Relaxed structures from a DFT study of CH2CCCCH2 adsorbed on Co/Si-terminated CoSi2(110)

They can include metastable forms and reference structures, such as a clean host or a free molecule. Learned potentials proposed many of the starting structures, and made any amorphous part.

A slab (C5Co30H4Si60), relaxed in rev-vdW-DF2 with the first 54 atoms held:
99
Lattice="11.3475 0 0 -3.7825 10.6985 0 0 0 22.5" pbc="T T F"
Co 0 0 6
Si 6.935 0.446 6
Si 9.456 1.337 6
Co 5.043 1.783 6
Si 0.63 2.229 6
Si 3.152 3.12 6
Co -1.261 3.566 6
Si 5.674 4.012 6
Si 8.195 4.904 6
Co 3.783 5.349 6
Si -0.63 5.795 6
Si 1.891 6.687 6
Co -2.522 7.132 6
Si 4.413 7.578 6
Si 6.935 8.47 6
Co 2.522 8.915 6
Si -1.891 9.361 6
Si 0.63 10.253 6
Si 1.261 0.446 7.891
Co 8.195 0.892 7.891
Si 3.783 1.337 7.891
Si 6.304 2.229 7.891
Co 1.891 2.675 7.891
Si 8.826 3.12 7.891
Si 0 4.012 7.891
Co 6.935 4.458 7.891
Si 2.522 4.904 7.891
Si 5.043 5.795 7.891
Co 0.63 6.241 7.891
Si 7.565 6.687 7.891
Si -1.261 7.578 7.891
Co 5.674 8.024 7.891
Si 1.261 8.47 7.891
Si 3.782 9.361 7.891
Co -0.63 9.807 7.891
Si 6.304 10.253 7.891
Co 0 0 9.783
Si 6.935 0.446 9.783
Si 9.456 1.337 9.783
Co 5.043 1.783 9.783
Si 0.63 2.229 9.783
Si 3.152 3.12 9.783
Co -1.261 3.566 9.783
Si 5.674 4.012 9.783
Si 8.195 4.904 9.783
Co 3.783 5.349 9.783
Si -0.63 5.795 9.783
Si 1.891 6.687 9.783
Co -2.522 7.132 9.783
Si 4.413 7.578 9.783
Si 6.935 8.47 9.783
Co 2.522 8.915 9.783
Si -1.891 9.361 9.783
Si 0.63 10.253 9.783
Co 1.843 2.707 11.643
Co -0.599 9.821 11.621
Si 1.288 0.46 11.659
Co 8.227 0.872 11.727
Si 3.757 1.371 11.67
Si 6.245 2.217 11.721
Si 8.84 3.111 11.693
Si -0.061 4.022 11.736
Co 6.914 4.418 11.713
Si 2.527 4.922 11.68
Si 5.027 5.795 11.673
Co 0.618 6.242 11.659
Si 7.582 6.697 11.669
Si -1.264 7.602 11.682
Co 5.679 8.003 11.652
Si 1.274 8.476 11.68
Si 3.792 9.343 11.665
Si 6.338 10.215 11.666
Si 9.623 1.269 13.505
Si 3.033 3.189 13.547
Si 8.167 5.045 13.466
Si -0.625 5.824 13.532
Si 1.939 6.704 13.505
Si 4.382 7.587 13.53
Si 6.963 8.5 13.492
Co 2.509 8.943 13.538
Si -1.809 9.379 13.543
Si 0.63 10.3 13.544
Co -3.678 10.687 13.509
Si 6.904 0.453 13.554
Co 4.85 1.823 13.625
Si 0.624 2.261 13.58
Co 3.807 5.345 13.553
Co -2.497 7.183 13.567
Co 9.957 3.662 13.683
Si 5.756 4.156 13.761
C 7.329 1.898 14.737
C 8.706 2.187 14.864
C 6.141 2.699 14.979
C 9.363 3.208 15.621
C 5.036 2.162 15.686
H 4.246 2.833 16.031
H -1.026 2.962 16.089
H 8.754 3.912 16.199
H 5.175 1.258 16.286

A slab (C5Co30H4Si60), relaxed in rev-vdW-DF2 with the first 54 atoms held:
99
Lattice="11.3475 0 0 -3.7825 10.6985 0 0 0 22.5" pbc="T T F"
Co 0 0 6
Si 6.935 0.446 6
Si 9.456 1.337 6
Co 5.043 1.783 6
Si 0.63 2.229 6
Si 3.152 3.12 6
Co -1.261 3.566 6
Si 5.674 4.012 6
Si 8.195 4.904 6
Co 3.783 5.349 6
Si -0.63 5.795 6
Si 1.891 6.687 6
Co -2.522 7.132 6
Si 4.413 7.578 6
Si 6.935 8.47 6
Co 2.522 8.915 6
Si -1.891 9.361 6
Si 0.63 10.253 6
Si 1.261 0.446 7.891
Co 8.195 0.892 7.891
Si 3.783 1.337 7.891
Si 6.304 2.229 7.891
Co 1.891 2.675 7.891
Si 8.826 3.12 7.891
Si 0 4.012 7.891
Co 6.935 4.458 7.891
Si 2.522 4.904 7.891
Si 5.043 5.795 7.891
Co 0.63 6.241 7.891
Si 7.565 6.687 7.891
Si -1.261 7.578 7.891
Co 5.674 8.024 7.891
Si 1.261 8.47 7.891
Si 3.782 9.361 7.891
Co -0.63 9.807 7.891
Si 6.304 10.253 7.891
Co 0 0 9.783
Si 6.935 0.446 9.783
Si 9.456 1.337 9.783
Co 5.043 1.783 9.783
Si 0.63 2.229 9.783
Si 3.152 3.12 9.783
Co -1.261 3.566 9.783
Si 5.674 4.012 9.783
Si 8.195 4.904 9.783
Co 3.783 5.349 9.783
Si -0.63 5.795 9.783
Si 1.891 6.687 9.783
Co -2.522 7.132 9.783
Si 4.413 7.578 9.783
Si 6.935 8.47 9.783
Co 2.522 8.915 9.783
Si -1.891 9.361 9.783
Si 0.63 10.253 9.783
Si 1.116 8.465 11.415
Co 6.929 4.421 11.582
Co -0.672 9.803 11.644
Si 1.235 0.463 11.727
Co 8.209 0.867 11.725
Si 3.756 1.327 11.684
Si 6.305 2.202 11.728
Co 1.883 2.708 11.684
Si 8.818 3.104 11.701
Si 0.021 4.068 11.656
Si 2.565 4.939 11.713
Si 5.073 5.771 11.663
Co 0.688 6.28 11.671
Si 7.581 6.621 11.664
Si -1.262 7.543 11.667
Si 3.748 9.342 11.671
Co 5.685 7.997 11.771
Si 6.335 10.245 11.759
Co 2.065 8.744 13.287
Si 6.713 0.173 13.509
Co 4.981 1.778 13.546
Si 0.569 2.279 13.549
Si 3.221 3.214 13.488
Co -1.258 3.825 13.499
Co -2.368 6.899 13.53
Si 7.153 8.316 13.511
Si -1.845 9.22 13.548
Si 9.555 1.512 13.565
Si 5.702 3.985 13.57
Si 8.016 4.82 13.565
Co 3.892 5.421 13.552
Co 0.051 0.006 13.658
Si -0.32 5.894 13.739
Si 4.247 7.912 13.666
Si 0.464 10.328 13.701
Si 1.963 6.543 13.756
C 4.953 9.368 14.761
C 4.255 10.565 14.825
C 6.407 9.284 14.931
C 8.63 1.167 15.232
H 7.865 1.95 15.358
C 7.297 10.022 15.725
H -3.063 9.611 15.945
H 9.311 1.178 16.088
H 10.73 0.045 16.466

A slab (C5Co30H4Si60), relaxed in rev-vdW-DF2 with the first 54 atoms held:
99
Lattice="11.3475 0 0 -3.7825 10.6985 0 0 0 22.5" pbc="T T F"
Co 0 0 6
Si 6.935 0.446 6
Si 9.456 1.337 6
Co 5.043 1.783 6
Si 0.63 2.229 6
Si 3.152 3.12 6
Co -1.261 3.566 6
Si 5.674 4.012 6
Si 8.195 4.904 6
Co 3.783 5.349 6
Si -0.63 5.795 6
Si 1.891 6.687 6
Co -2.522 7.132 6
Si 4.413 7.578 6
Si 6.935 8.47 6
Co 2.522 8.915 6
Si -1.891 9.361 6
Si 0.63 10.253 6
Si 1.261 0.446 7.891
Co 8.195 0.892 7.891
Si 3.783 1.337 7.891
Si 6.304 2.229 7.891
Co 1.891 2.675 7.891
Si 8.826 3.12 7.891
Si 0 4.012 7.891
Co 6.935 4.458 7.891
Si 2.522 4.904 7.891
Si 5.043 5.795 7.891
Co 0.63 6.241 7.891
Si 7.565 6.687 7.891
Si -1.261 7.578 7.891
Co 5.674 8.024 7.891
Si 1.261 8.47 7.891
Si 3.782 9.361 7.891
Co -0.63 9.807 7.891
Si 6.304 10.253 7.891
Co 0 0 9.783
Si 6.935 0.446 9.783
Si 9.456 1.337 9.783
Co 5.043 1.783 9.783
Si 0.63 2.229 9.783
Si 3.152 3.12 9.783
Co -1.261 3.566 9.783
Si 5.674 4.012 9.783
Si 8.195 4.904 9.783
Co 3.783 5.349 9.783
Si -0.63 5.795 9.783
Si 1.891 6.687 9.783
Co -2.522 7.132 9.783
Si 4.413 7.578 9.783
Si 6.935 8.47 9.783
Co 2.522 8.915 9.783
Si -1.891 9.361 9.783
Si 0.63 10.253 9.783
Co 8.202 0.898 11.617
Co 6.936 4.42 11.607
Si 7.542 6.653 11.65
Co 5.676 8.009 11.61
Si 3.814 9.373 11.647
Si 1.259 0.46 11.676
Si 3.782 1.353 11.674
Si 6.306 2.208 11.67
Co 1.888 2.687 11.652
Si 8.841 3.11 11.677
Si -0.004 4.018 11.682
Si 2.517 4.91 11.678
Si 5.05 5.768 11.67
Si -1.322 7.571 11.725
Co -0.63 9.822 11.722
Si 6.303 10.238 11.675
Co 0.616 6.29 11.822
Si 1.342 8.501 11.75
Si 6.993 0.475 13.549
Si 9.465 1.325 13.517
Co 5.083 1.775 13.528
Si 0.597 2.198 13.515
Si 3.206 3.124 13.516
Co 10.083 3.551 13.548
Si 5.666 4.004 13.517
Si 8.127 4.758 13.534
Co 3.789 5.352 13.533
Si 4.529 7.508 13.521
Si -1.978 9.295 13.544
Si 0.722 10.272 13.535
Co 7.542 10.67 13.519
Si -0.711 5.766 13.608
Co 8.646 6.976 13.551
Si 6.909 8.446 13.55
Co 2.799 8.965 13.626
Si 1.923 6.664 13.699
C -0.87 8.405 14.83
C 0.407 8.859 14.802
C 1.614 8.047 14.998
C -1.241 7.018 15.175
H -2.335 6.91 15.44
C 2.712 8.567 15.71
H -0.717 6.546 16.023
H 3.533 7.916 16.017
H 2.579 9.468 16.317

A slab (C5Co30H4Si60), relaxed in rev-vdW-DF2 with the first 54 atoms held:
99
Lattice="11.3475 0 0 -3.7825 10.6985 0 0 0 22.5" pbc="T T F"
Co 0 0 6
Si 6.935 0.446 6
Si 9.456 1.337 6
Co 5.043 1.783 6
Si 0.63 2.229 6
Si 3.152 3.12 6
Co -1.261 3.566 6
Si 5.674 4.012 6
Si 8.195 4.904 6
Co 3.783 5.349 6
Si -0.63 5.795 6
Si 1.891 6.687 6
Co -2.522 7.132 6
Si 4.413 7.578 6
Si 6.935 8.47 6
Co 2.522 8.915 6
Si -1.891 9.361 6
Si 0.63 10.253 6
Si 1.261 0.446 7.891
Co 8.195 0.892 7.891
Si 3.783 1.337 7.891
Si 6.304 2.229 7.891
Co 1.891 2.675 7.891
Si 8.826 3.12 7.891
Si 0 4.012 7.891
Co 6.935 4.458 7.891
Si 2.522 4.904 7.891
Si 5.043 5.795 7.891
Co 0.63 6.241 7.891
Si 7.565 6.687 7.891
Si -1.261 7.578 7.891
Co 5.674 8.024 7.891
Si 1.261 8.47 7.891
Si 3.782 9.361 7.891
Co -0.63 9.807 7.891
Si 6.304 10.253 7.891
Co 0 0 9.783
Si 6.935 0.446 9.783
Si 9.456 1.337 9.783
Co 5.043 1.783 9.783
Si 0.63 2.229 9.783
Si 3.152 3.12 9.783
Co -1.261 3.566 9.783
Si 5.674 4.012 9.783
Si 8.195 4.904 9.783
Co 3.783 5.349 9.783
Si -0.63 5.795 9.783
Si 1.891 6.687 9.783
Co -2.522 7.132 9.783
Si 4.413 7.578 9.783
Si 6.935 8.47 9.783
Co 2.522 8.915 9.783
Si -1.891 9.361 9.783
Si 0.63 10.253 9.783
Co 8.202 0.91 11.603
Co 1.93 2.664 11.611
Co -0.673 9.747 11.61
Si 1.277 0.457 11.659
Si 3.777 1.266 11.664
Si 6.303 2.179 11.689
Si 8.852 3.105 11.668
Si 0.034 4.009 11.681
Si 2.494 4.9 11.651
Si 4.986 5.795 11.738
Co 0.621 6.264 11.653
Si 7.542 6.692 11.698
Co 5.669 8.057 11.708
Si 1.247 8.481 11.685
Si 3.771 9.402 11.683
Si 6.297 10.307 11.657
Co 6.878 4.441 11.763
Si -1.33 7.53 11.765
Si 8.332 4.838 13.395
Co 0.031 0.124 13.498
Si 9.437 1.351 13.541
Co 5.077 1.472 13.518
Si 4.303 7.612 13.541
Si 7.005 8.658 13.478
Co 2.429 9.088 13.543
Si 7.16 0.496 13.632
Si 0.785 2.305 13.58
Si 3.216 2.972 13.557
Co -1.184 3.547 13.552
Si 5.607 3.775 13.595
Co 3.698 5.251 13.605
Si -0.582 5.811 13.565
Si 1.916 6.764 13.575
Si -1.921 9.368 13.558
Co 8.745 7.004 13.732
Si 0.354 10.091 13.672
C 5.525 6.912 14.824
C 5.07 5.615 14.953
C 6.817 7.543 14.971
C 5.843 4.44 15.411
C 7.954 7.251 15.743
H 6.846 4.605 15.836
H 5.262 3.748 16.038
H -2.695 8.055 15.993
H 7.947 6.42 16.456

A slab (C5Co30H4Si60), relaxed in rev-vdW-DF2 with the first 54 atoms held:
99
Lattice="11.3475 0 0 -3.7825 10.6985 0 0 0 22.5" pbc="T T F"
Co 0 0 6
Si 6.935 0.446 6
Si 9.456 1.337 6
Co 5.043 1.783 6
Si 0.63 2.229 6
Si 3.152 3.12 6
Co -1.261 3.566 6
Si 5.674 4.012 6
Si 8.195 4.904 6
Co 3.783 5.349 6
Si -0.63 5.795 6
Si 1.891 6.687 6
Co -2.522 7.132 6
Si 4.413 7.578 6
Si 6.935 8.47 6
Co 2.522 8.915 6
Si -1.891 9.361 6
Si 0.63 10.253 6
Si 1.261 0.446 7.891
Co 8.195 0.892 7.891
Si 3.783 1.337 7.891
Si 6.304 2.229 7.891
Co 1.891 2.675 7.891
Si 8.826 3.12 7.891
Si 0 4.012 7.891
Co 6.935 4.458 7.891
Si 2.522 4.904 7.891
Si 5.043 5.795 7.891
Co 0.63 6.241 7.891
Si 7.565 6.687 7.891
Si -1.261 7.578 7.891
Co 5.674 8.024 7.891
Si 1.261 8.47 7.891
Si 3.782 9.361 7.891
Co -0.63 9.807 7.891
Si 6.304 10.253 7.891
Co 0 0 9.783
Si 6.935 0.446 9.783
Si 9.456 1.337 9.783
Co 5.043 1.783 9.783
Si 0.63 2.229 9.783
Si 3.152 3.12 9.783
Co -1.261 3.566 9.783
Si 5.674 4.012 9.783
Si 8.195 4.904 9.783
Co 3.783 5.349 9.783
Si -0.63 5.795 9.783
Si 1.891 6.687 9.783
Co -2.522 7.132 9.783
Si 4.413 7.578 9.783
Si 6.935 8.47 9.783
Co 2.522 8.915 9.783
Si -1.891 9.361 9.783
Si 0.63 10.253 9.783
Co 1.852 2.673 11.601
Co 6.925 4.451 11.596
Co 0.666 6.247 11.604
Si 1.222 8.469 11.62
Co -0.642 9.794 11.621
Si 1.268 0.442 11.667
Co 8.185 0.904 11.735
Si 3.727 1.33 11.656
Si 6.28 2.241 11.716
Si 8.801 3.154 11.671
Si 0.005 4.037 11.664
Si 2.508 4.873 11.659
Si 5.045 5.763 11.711
Si 7.585 6.644 11.68
Si -1.229 7.568 11.668
Co 5.675 7.996 11.737
Si 3.795 9.366 11.738
Si 6.307 10.246 11.698
Si 6.667 0.44 13.537
Si 9.559 1.579 13.503
Co 4.839 1.949 13.523
Co -1.294 3.837 13.507
Co 3.771 5.077 13.52
Co -2.344 6.915 13.524
Si 4.24 7.42 13.544
Si 7.196 8.359 13.497
Co 2.37 8.86 13.45
Co 0.023 0 13.551
Si 0.555 2.3 13.579
Si 5.799 4.038 13.582
Si 8.021 4.848 13.629
Si 1.942 6.547 13.608
Si -1.843 9.292 13.583
Si 0.503 10.333 13.605
Si 2.809 3 13.7
Si -0.312 5.89 13.681
C 6.014 10.142 14.652
C 8.869 0.482 14.832
C 5.963 8.752 14.833
C 7.508 0.521 15.346
C 4.938 7.86 15.355
H 7.218 1.486 15.785
H 5.326 6.925 15.784
H 4.155 8.291 15.992
H 3.389 10.384 15.974
